Relaxed surfaces of SbNa2K (P-3m1)

Miller indices refer to the conventional cell with roughly a = 5.5 Å, c = 10.1 Å. A slab's termination, or an adsorbate's site, needn't be the most stable one. Unless it was free, the lattice is the bulk crystal's, which may come from another functional.

A (0001) slab (4 K, 8 Na and 4 Sb atoms), relaxed in r2SCAN:
16
Lattice="5.4581 0 0 -2.729 4.7268 0 0 0 34.2468" pbc="T T F"
K 0 3.151 7.786
Sb 2.729 1.576 9.593
Na 0 0 9.838
Na 0 3.151 11.199
Na 2.729 1.576 12.746
Na 0 0 14.114
Sb 0 3.151 14.342
K 2.729 1.576 16.161
K 0 3.151 18.086
Sb 2.729 1.576 19.905
Na 0 0 20.133
Na 0 3.151 21.501
Na 2.729 1.576 23.048
Na 0 0 24.408
Sb 0 3.151 24.653
K 2.729 1.576 26.461
